Relaxed surfaces of RbCsNi12In14 (P-3m1)

Miller indices refer to the conventional cell with roughly a = 5.2 Å, c = 47.8 Å. A slab's termination, or an adsorbate's site, needn't be the most stable one. Unless it was free, the lattice is the bulk crystal's, which may come from another functional.

A (11-20) slab (8 Cs, 112 In, 96 Ni and 8 Rb atoms), relaxed in r2SCAN+rVV10 with the first 96 atoms held:
224
Lattice="9.0134 0 0 0 47.806 0 0 0 26.7868" pbc="T T F"
Rb 3.004 1.028 12.092
In 0 3.12 12.092
In 6.009 3.128 12.092
In 3.004 5.268 12.092
Ni 7.513 5.311 12.092
In 6.009 7.449 12.092
In 0 7.451 12.092
In 3.004 9.61 12.092
Ni 7.51 9.61 12.092
In 0 11.759 12.092
In 6.009 11.761 12.092
In 3.004 13.91 12.092
Ni 7.512 13.91 12.092
In 0 16.071 12.092
In 6.009 16.069 12.092
Ni 7.51 18.209 12.092
In 3.004 18.262 12.092
In 0 20.39 12.092
In 6.009 20.397 12.092
Cs 3.004 22.701 12.092
Cs 6.009 25.105 12.092
In 0 27.416 12.092
In 3.004 27.409 12.092
In 6.009 29.544 12.092
Ni 1.504 29.597 12.092
In 0 31.735 12.092
In 3.004 31.737 12.092
Ni 1.502 33.896 12.092
In 6.009 33.896 12.092
In 0 36.047 12.092
In 3.004 36.045 12.092
Ni 1.503 38.196 12.092
In 6.009 38.196 12.092
In 0 40.355 12.092
In 3.004 40.357 12.092
Ni 1.501 42.495 12.092
In 6.009 42.538 12.092
In 0 44.686 12.092
In 3.004 44.678 12.092
Rb 6.009 46.778 12.092
Ni 0.75 5.311 13.392
Ni 5.257 5.311 13.395
Ni 0.752 9.61 13.394
Ni 5.258 9.61 13.393
Ni 0.751 13.91 13.393
Ni 5.258 13.91 13.394
Ni 0.752 18.209 13.395
Ni 5.259 18.209 13.392
Ni 3.755 29.597 13.392
Ni 8.262 29.597 13.395
Ni 3.756 33.896 13.394
Ni 8.263 33.896 13.393
Ni 3.755 38.196 13.393
Ni 8.262 38.196 13.394
Ni 3.756 42.495 13.395
Ni 8.263 42.495 13.392
Rb 7.511 1.028 14.694
In 1.502 3.128 14.694
In 4.507 3.12 14.694
Ni 3.006 5.311 14.694
In 7.511 5.268 14.694
In 1.502 7.449 14.694
In 4.507 7.451 14.694
Ni 3.004 9.61 14.694
In 7.511 9.61 14.694
In 1.502 11.761 14.694
In 4.507 11.759 14.694
Ni 3.005 13.91 14.694
In 7.511 13.91 14.694
In 1.502 16.069 14.694
In 4.507 16.071 14.694
Ni 3.003 18.209 14.694
In 7.511 18.262 14.694
In 1.502 20.397 14.694
In 4.507 20.39 14.694
Cs 7.511 22.701 14.694
Cs 1.502 25.105 14.694
In 4.507 27.416 14.694
In 7.511 27.409 14.694
In 1.502 29.544 14.694
Ni 6.01 29.597 14.694
In 4.507 31.735 14.694
In 7.511 31.737 14.694
In 1.502 33.896 14.694
Ni 6.008 33.896 14.694
In 4.507 36.047 14.694
In 7.511 36.045 14.694
In 1.502 38.196 14.694
Ni 6.01 38.196 14.694
In 4.507 40.355 14.694
In 7.511 40.357 14.694
In 1.502 42.538 14.694
Ni 6.007 42.495 14.694
In 4.507 44.686 14.694
In 7.511 44.678 14.694
Rb 1.502 46.778 14.694
Ni 0.655 18.163 8.547
Ni 8.358 29.643 8.547
Ni 5.312 5.316 8.562
Ni 0.698 9.625 8.564
Ni 5.297 13.896 8.568
Cs 7.258 22.324 8.649
Cs 1.755 25.482 8.649
Ni 3.717 33.91 8.568
Ni 8.315 38.181 8.564
Ni 3.701 42.49 8.562
Rb 7.352 1.314 8.75
Rb 1.662 46.492 8.75
In 1.446 15.885 9.323
In 7.568 31.921 9.323
In 1.47 3.319 9.394
In 1.467 7.349 9.361
In 4.509 7.596 9.369
In 4.507 11.622 9.37
In 1.485 11.896 9.36
In 4.493 16.165 9.384
In 1.415 20.441 9.362
In 7.598 27.365 9.362
In 4.52 31.641 9.384
In 7.528 35.909 9.36
In 4.507 36.184 9.37
In 4.504 40.21 9.369
In 7.547 40.457 9.361
In 7.544 44.487 9.394
In 4.408 3.118 9.473
In 7.631 5.347 9.471
In 7.391 9.631 9.465
In 7.622 13.902 9.466
In 7.375 18.15 9.474
In 4.334 20.176 9.53
In 4.68 27.63 9.53
In 1.638 29.656 9.474
In 1.392 33.904 9.466
In 1.622 38.175 9.465
In 1.383 42.459 9.471
In 4.606 44.688 9.473
Ni 3.089 5.372 9.568
Ni 2.89 9.612 9.56
Ni 3.105 13.898 9.56
Ni 2.841 18.117 9.568
Ni 6.173 29.689 9.568
Ni 5.909 33.908 9.56
Ni 6.123 38.194 9.56
Ni 5.924 42.434 9.568
Ni 0.766 5.341 10.805
Ni 5.286 5.334 10.827
Ni 0.725 9.613 10.819
Ni 5.237 9.61 10.789
Ni 0.765 13.904 10.795
Ni 5.279 13.906 10.82
Ni 0.716 18.188 10.825
Ni 5.239 18.173 10.799
Ni 3.775 29.633 10.799
Ni 8.297 29.618 10.825
Ni 3.734 33.9 10.82
Ni 8.248 33.902 10.795
Ni 3.776 38.196 10.789
Ni 8.289 38.193 10.819
Ni 3.728 42.472 10.827
Ni 8.248 42.465 10.805
Ni 0.779 5.334 15.959
Ni 5.272 5.341 15.981
Ni 0.73 9.61 15.997
Ni 5.231 9.613 15.968
Ni 0.773 13.906 15.967
Ni 5.272 13.904 15.992
Ni 0.732 18.173 15.988
Ni 5.223 18.188 15.962
Ni 3.79 29.618 15.962
Ni 8.281 29.633 15.988
Ni 3.742 33.902 15.992
Ni 8.241 33.9 15.967
Ni 3.782 38.193 15.968
Ni 8.283 38.196 15.997
Ni 3.741 42.465 15.981
Ni 8.234 42.472 15.959
Ni 7.596 5.372 17.219
Ni 7.397 9.612 17.227
Ni 7.612 13.898 17.227
Ni 7.348 18.117 17.219
Ni 1.666 29.689 17.219
Ni 1.402 33.908 17.227
Ni 1.617 38.194 17.227
Ni 1.418 42.434 17.219
In 8.914 3.118 17.314
In 3.124 5.347 17.316
In 2.885 9.631 17.322
In 3.115 13.902 17.321
In 2.868 18.15 17.313
In 8.841 20.176 17.257
In 0.173 27.63 17.257
In 6.145 29.656 17.313
In 5.898 33.904 17.321
In 6.129 38.175 17.322
In 5.89 42.459 17.316
In 0.099 44.688 17.314
In 5.976 3.319 17.393
In 5.974 7.349 17.426
In 0.002 7.596 17.418
In 0 11.622 17.417
In 5.992 11.896 17.427
In 9 16.165 17.402
In 5.922 20.441 17.425
In 3.091 27.365 17.425
In 0.014 31.641 17.402
In 3.021 35.909 17.427
In 0 36.184 17.417
In 9.011 40.21 17.418
In 3.04 40.457 17.426
In 3.037 44.487 17.393
In 5.953 15.885 17.464
In 3.061 31.921 17.464
Rb 2.845 1.314 18.037
Rb 6.168 46.492 18.037
Cs 2.751 22.324 18.138
Cs 6.262 25.482 18.138
Ni 0.806 5.316 18.225
Ni 5.205 9.625 18.223
Ni 0.79 13.896 18.219
Ni 5.162 18.163 18.24
Ni 3.852 29.643 18.24
Ni 8.223 33.91 18.219
Ni 3.809 38.181 18.223
Ni 8.208 42.49 18.225

A (10-12) slab (6 Cs, 84 In, 72 Ni and 6 Rb atoms), relaxed in r2SCAN+rVV10 with the first 90 atoms held:
168
Lattice="5.2039 0 0 0 48.6482 0 0 0 32.01" pbc="T T F"
In 0 39.656 12.41
Cs 0 24.113 12.537
In 0 8.33 12.619
Ni 2.602 8.33 12.62
Ni 1.302 37.395 12.749
Ni 3.902 37.395 12.749
In 2.602 1.683 12.894
In 2.602 19.202 13.14
In 2.602 35.143 13.088
In 0 43.912 13.213
In 0 12.556 13.415
Ni 2.602 12.556 13.415
In 0 28.475 13.359
Ni 2.602 28.528 13.368
Ni 1.3 41.621 13.544
Ni 3.904 41.621 13.544
In 2.602 5.928 13.694
In 2.602 39.38 13.887
Ni 1.3 3.688 14.037
Ni 3.904 3.688 14.037
In 0 16.833 14.222
Ni 2.602 16.78 14.213
In 0 32.752 14.166
Ni 2.602 32.752 14.166
In 0 1.396 14.369
In 2.602 26.106 14.441
In 2.602 10.166 14.493
In 2.602 43.626 14.687
Ni 1.302 7.913 14.833
Ni 3.902 7.913 14.833
Cs 0 21.195 15.044
In 0 36.978 14.963
Ni 2.602 36.978 14.962
In 0 5.652 15.171
In 2.602 30.351 15.242
In 2.602 14.399 15.292
Rb 2.602 47.71 15.457
Ni 1.3 12.138 15.63
Ni 3.903 12.138 15.63
Ni 1.3 28.111 15.584
Ni 3.904 28.111 15.584
In 0 41.244 15.767
Ni 2.602 41.203 15.761
In 0 25.821 15.917
In 0 9.886 15.969
In 2.602 34.587 16.041
In 2.602 18.652 16.093
In 2.602 3.229 16.243
Ni 0 3.271 16.249
Ni 1.302 16.363 16.425
Ni 3.902 16.363 16.425
Ni 1.301 32.335 16.38
Ni 3.902 32.335 16.38
Rb 0 45.412 16.553
In 0 30.074 16.718
In 0 14.123 16.768
In 2.602 38.821 16.839
Ni 0 7.495 17.048
In 2.602 7.495 17.047
Cs 2.602 23.279 16.966
Ni 1.3 36.56 17.177
Ni 3.904 36.56 17.177
In 0 0.848 17.323
In 0 34.308 17.516
In 0 18.367 17.569
In 2.602 43.077 17.641
Ni 0 11.721 17.844
In 2.602 11.721 17.844
In 2.602 27.64 17.788
Ni 0 27.693 17.797
Ni 1.302 40.786 17.973
Ni 3.902 40.786 17.973
In 0 5.093 18.123
In 0 38.545 18.315
Ni 1.302 2.853 18.466
Ni 3.902 2.853 18.466
Ni 0 15.945 18.642
Ni 0 31.917 18.595
In 2.602 31.917 18.594
In 2.602 15.998 18.65
In 2.602 0.561 18.797
In 0 9.331 18.922
In 0 25.271 18.87
In 0 42.791 19.116
Ni 1.3 7.078 19.261
Ni 3.904 7.078 19.261
Ni 0 36.143 19.39
In 2.602 36.143 19.391
Cs 2.602 20.36 19.473
In 2.602 4.817 19.6
In 0 15.821 8.11
In 2.602 9.144 8.197
Ni 0 9.045 8.384
In 0 2.582 8.725
In 2.602 13.439 8.974
Ni 0 13.531 9.124
In 0 6.637 9.175
Cs 2.602 21.124 9.17
Ni 1.308 4.512 9.754
Ni 3.896 4.512 9.754
In 2.602 17.508 9.8
In 2.602 2.175 9.903
In 0 11.09 9.851
Ni 0 17.571 9.891
Ni 1.271 8.748 10.406
Ni 3.932 8.748 10.406
In 2.602 6.53 10.718
Rb 2.602 44.987 10.748
In 0 31.268 10.792
In 0 15.225 11.046
Rb 0 48.302 11.127
Ni 1.304 12.946 11.216
Ni 3.9 12.946 11.216
In 2.602 26.852 11.321
Ni 1.25 29.046 11.275
Ni 3.954 29.046 11.275
In 2.602 41.667 11.287
In 2.602 10.706 11.52
In 0 19.561 11.539
Ni 0 42.023 11.494
In 0 35.432 11.661
Ni 2.602 4.121 11.82
In 0 4.054 11.884
Ni 1.294 17.238 12.045
Ni 3.91 17.238 12.045
Ni 1.263 33.18 12.021
Ni 3.941 33.18 12.021
In 2.602 30.976 12.245
In 2.602 14.957 12.361
In 0 29.517 19.649
In 0 13.498 19.765
Ni 1.339 11.293 19.989
Ni 3.865 11.293 19.989
Ni 1.308 27.235 19.965
Ni 3.896 27.235 19.965
In 2.602 40.42 20.126
Ni 0 40.352 20.19
In 2.602 9.041 20.349
Ni 2.602 2.451 20.516
In 2.602 24.912 20.471
In 0 33.767 20.49
In 0 2.807 20.723
Ni 1.352 15.427 20.735
Ni 3.852 15.427 20.735
In 0 17.622 20.689
Ni 1.298 31.527 20.794
Ni 3.906 31.527 20.794
Rb 2.602 44.82 20.883
In 2.602 29.248 20.964
In 2.602 13.206 21.218
In 0 37.944 21.292
Rb 0 48.134 21.262
Ni 1.33 35.725 21.604
Ni 3.873 35.725 21.604
Ni 2.602 26.903 22.119
In 0 42.298 22.107
In 0 26.965 22.21
In 2.602 33.384 22.159
Ni 1.294 39.961 22.256
Ni 3.91 39.961 22.256
Cs 0 23.349 22.84
In 2.602 37.836 22.835
Ni 2.602 30.942 22.886
In 0 31.035 23.036
In 2.602 41.891 23.285
Ni 2.602 35.428 23.626
In 0 35.33 23.813
In 2.602 28.653 23.9

A (01-14) slab (6 Cs, 84 In, 72 Ni and 6 Rb atoms), relaxed in r2SCAN+rVV10 with the first 70 atoms held:
168
Lattice="5.2039 0 0 0 51.0918 0 0 0 29.9696" pbc="T T F"
In 0 7.05 12.423
Ni 2.602 7.089 12.407
In 0 23.325 12.708
In 2.602 44.652 12.693
In 0 40.089 12.809
Ni 1.302 42.365 12.753
Ni 3.902 42.365 12.753
In 0 14.183 12.944
Ni 1.302 11.907 12.999
Ni 3.902 11.907 12.999
In 0 30.947 13.045
In 2.602 9.62 13.059
In 0 47.222 13.33
Ni 2.602 47.183 13.346
Ni 0 16.725 13.59
In 2.602 16.726 13.591
Ni 0 33.524 13.677
In 2.602 33.474 13.697
Rb 0 3.082 13.919
In 2.602 49.763 13.977
In 2.602 23.849 14.116
In 0 19.276 14.235
Ni 1.3 21.543 14.182
Ni 3.904 21.543 14.182
In 2.602 40.617 14.215
In 0 36.055 14.33
Ni 1.3 38.341 14.27
Ni 3.903 38.341 14.27
Ni 1.3 7.885 14.517
Ni 3.904 7.885 14.517
In 0 10.152 14.464
In 2.602 5.577 14.584
Cs 0 26.542 14.706
In 0 43.16 14.861
Ni 2.602 43.159 14.861
Ni 0 12.703 15.109
In 2.602 12.702 15.108
Cs 2.602 29.321 15.264
In 0 50.285 15.386
In 2.602 45.71 15.505
Ni 1.302 47.978 15.452
Ni 3.902 47.978 15.452
In 2.602 19.808 15.64
Ni 1.301 17.521 15.7
Ni 3.902 17.521 15.7
In 2.602 36.587 15.735
In 0 15.245 15.755
Ni 1.302 34.319 15.788
Ni 3.902 34.319 15.788
In 0 32.013 15.854
In 0 6.099 15.992
Rb 2.602 1.688 16.05
Ni 2.602 22.339 16.292
In 0 22.388 16.272
In 0 39.136 16.379
Ni 2.602 39.137 16.379
In 2.602 8.64 16.64
Ni 0 8.679 16.624
In 2.602 24.915 16.925
In 0 46.242 16.91
In 2.602 41.679 17.025
Ni 1.3 43.955 16.97
Ni 3.904 43.955 16.97
Ni 1.3 13.497 17.216
Ni 3.904 13.497 17.216
In 2.602 15.773 17.161
In 0 11.21 17.276
In 2.602 32.537 17.262
In 2.602 48.812 17.546
Ni 0 48.773 17.563
In 2.602 5.718 8.144
Rb 2.602 2.108 8.241
Ni 0 5.632 8.343
In 0 8.15 8.597
In 2.602 12.623 8.626
In 2.602 29.945 8.62
Ni 1.285 10.362 8.936
Ni 3.919 10.362 8.936
In 0 15.008 9.345
In 0 32.075 9.42
Ni 2.602 15.008 9.485
In 0 21.832 9.616
Ni 2.602 32.14 9.641
In 2.602 17.566 9.747
Cs 2.602 24.402 9.853
In 2.602 34.656 9.871
In 0 39.143 9.881
In 0 48.029 9.904
In 0 3.939 10.238
In 2.602 8.563 10.237
Ni 1.409 19.81 10.16
Ni 3.795 19.81 10.16
Ni 1.301 36.868 10.196
Ni 3.903 36.868 10.196
Ni 1.279 6.348 10.299
Ni 3.925 6.348 10.299
Cs 0 27.816 10.609
In 2.602 41.533 10.608
Ni 0 41.537 10.758
Ni 2.602 11.119 10.873
In 0 11.179 10.939
In 2.602 48.672 11.064
In 0 44.125 11.187
Ni 1.297 46.371 11.334
Ni 3.907 46.371 11.334
In 0 18.13 11.433
Ni 1.317 15.911 11.456
Ni 3.887 15.911 11.456
In 0 35.027 11.491
Rb 0 0.253 11.578
In 2.602 13.621 11.591
Ni 1.309 32.821 11.573
Ni 3.895 32.821 11.573
In 2.602 4.5 11.681
In 2.602 30.471 11.706
Ni 0 20.731 12.03
In 2.602 20.842 12.127
Ni 0 37.584 12.134
In 2.602 37.636 12.208
In 0 18.226 17.761
Ni 2.602 18.278 17.835
In 0 35.02 17.842
Ni 2.602 35.131 17.94
In 0 0.27 18.289
In 0 25.391 18.263
Rb 2.602 4.517 18.391
Ni 1.293 23.041 18.397
Ni 3.911 23.041 18.397
In 0 42.241 18.379
In 2.602 20.835 18.479
In 2.602 37.732 18.536
Ni 1.285 39.951 18.513
Ni 3.919 39.951 18.513
Ni 1.305 9.491 18.635
Ni 3.899 9.491 18.635
In 2.602 11.737 18.783
In 0 7.19 18.905
In 2.602 44.683 19.03
Ni 0 44.743 19.096
Ni 2.602 14.325 19.211
In 0 14.33 19.361
Cs 2.602 28.046 19.36
In 2.602 0.831 19.732
In 0 47.299 19.732
Ni 1.323 49.514 19.67
Ni 3.881 49.514 19.67
Ni 1.301 18.994 19.773
Ni 3.903 18.994 19.773
Ni 1.193 36.053 19.809
Ni 4.011 36.053 19.809
In 2.602 7.833 20.066
In 2.602 16.719 20.088
In 0 21.206 20.098
Cs 0 31.46 20.117
In 0 38.296 20.223
Ni 0 23.722 20.328
In 2.602 34.03 20.354
In 2.602 23.787 20.55
Ni 0 40.854 20.484
In 2.602 40.854 20.625
Ni 1.317 45.5 21.034
Ni 3.887 45.5 21.034
In 0 43.239 21.343
In 0 25.917 21.35
In 2.602 47.712 21.372
Ni 2.602 50.23 21.626
Rb 0 2.663 21.729
In 0 50.144 21.826
